Relaxed structures: Fr6Se2IBr

Biaxial strain was applied to Fr6Se2IBr in the (0001) plane. Positive strain is tensile. The atoms and the rest of the lattice relaxed, so that the only stress is the imposed one.

Fr6Se2IBr (P-6m2), -2% biaxial strain in the (0001) plane, relaxed in r2SCAN:
{"group": "P-6m2", "cell": {"a": 8.524, "c": 9.222}, "sites": [["Br", "1a", 0, 0, 0], ["Fr", "3j", 0.0103, 0.5051, 0], ["Fr", "3k", 0.3227, 0.1613, 0.5], ["I", "1d", "1/3", "2/3", 0.5], ["Se", "2i", "2/3", "1/3", 0.2503]]}

Fr6Se2IBr (P-6m2), -2% biaxial strain in the (0001) plane, relaxed in PBEsol:
{"group": "P-6m2", "cell": {"a": 8.365, "c": 9.067}, "sites": [["Br", "1a", 0, 0, 0], ["Fr", "3j", 0.011, 0.5055, 0], ["Fr", "3k", 0.322, 0.161, 0.5], ["I", "1d", "1/3", "2/3", 0.5], ["Se", "2i", "2/3", "1/3", 0.2503]]}

Fr6Se2IBr (P-6m2), -1% biaxial strain in the (0001) plane, relaxed in r2SCAN:
{"group": "P-6m2", "cell": {"a": 8.611, "c": 9.13}, "sites": [["Br", "1a", 0, 0, 0], ["Fr", "3j", 0.0101, 0.5051, 0], ["Fr", "3k", 0.3228, 0.1614, 0.5], ["I", "1d", "1/3", "2/3", 0.5], ["Se", "2i", "2/3", "1/3", 0.2503]]}

Fr6Se2IBr (P-6m2), -1% biaxial strain in the (0001) plane, relaxed in PBEsol:
{"group": "P-6m2", "cell": {"a": 8.45, "c": 8.972}, "sites": [["Br", "1a", 0, 0, 0], ["Fr", "3j", 0.011, 0.5055, 0], ["Fr", "3k", 0.3219, 0.161, 0.5], ["I", "1d", "1/3", "2/3", 0.5], ["Se", "2i", "2/3", "1/3", 0.2503]]}

Fr6Se2IBr (P-6m2), +1% biaxial strain in the (0001) plane, relaxed in r2SCAN:
{"group": "P-6m2", "cell": {"a": 8.785, "c": 8.995}, "sites": [["Br", "1a", 0, 0, 0], ["Fr", "3j", 0.0086, 0.5043, 0], ["Fr", "3k", 0.3243, 0.1621, 0.5], ["I", "1d", "1/3", "2/3", 0.5], ["Se", "2i", "2/3", "1/3", 0.2503]]}

Fr6Se2IBr (P-6m2), +1% biaxial strain in the (0001) plane, relaxed in PBEsol:
{"group": "P-6m2", "cell": {"a": 8.621, "c": 8.847}, "sites": [["Br", "1a", 0, 0, 0], ["Fr", "3j", 0.0092, 0.5046, 0], ["Fr", "3k", 0.3238, 0.1619, 0.5], ["I", "1d", "1/3", "2/3", 0.5], ["Se", "2i", "2/3", "1/3", 0.2503]]}

Fr6Se2IBr (P-6m2), +2% biaxial strain in the (0001) plane, relaxed in r2SCAN (doubtful: two programs disagree under PBEsol):
{"group": "P-6m2", "cell": {"a": 8.872, "c": 8.942}, "sites": [["Br", "1a", 0, 0, 0], ["Fr", "3j", 0.0075, 0.5038, 0], ["Fr", "3k", 0.3254, 0.1627, 0.5], ["I", "1d", "1/3", "2/3", 0.5], ["Se", "2i", "2/3", "1/3", 0.2503]]}

Fr6Se2IBr (P-6m2), +2% biaxial strain in the (0001) plane, relaxed in PBEsol (doubtful: two programs disagree under PBEsol):
{"group": "P-6m2", "cell": {"a": 8.706, "c": 8.797}, "sites": [["Br", "1a", 0, 0, 0], ["Fr", "3j", 0.0079, 0.504, 0], ["Fr", "3k", 0.325, 0.1625, 0.5], ["I", "1d", "1/3", "2/3", 0.5], ["Se", "2i", "2/3", "1/3", 0.2503]]}

Fr6Se2IBr (P-6m2), +2% biaxial strain in the (0001) plane, other dimensions held, relaxed in r2SCAN:
{"group": "P-6m2", "cell": {"a": 8.872, "c": 9.067}, "sites": [["Br", "1a", 0, 0, 0], ["Fr", "3j", 0.0058, 0.5029, 0], ["Fr", "3k", 0.3272, 0.1636, 0.5], ["I", "1d", "1/3", "2/3", 0.5], ["Se", "2i", "2/3", "1/3", 0.2502]]}

Fr6Se2IBr (P-6m2), +2% biaxial strain in the (0001) plane, other dimensions held, relaxed in PBEsol:
{"group": "P-6m2", "cell": {"a": 8.706, "c": 8.901}, "sites": [["Br", "1a", 0, 0, 0], ["Fr", "3j", 0.0066, 0.5033, 0], ["Fr", "3k", 0.3264, 0.1632, 0.5], ["I", "1d", "1/3", "2/3", 0.5], ["Se", "2i", "2/3", "1/3", 0.2502]]}
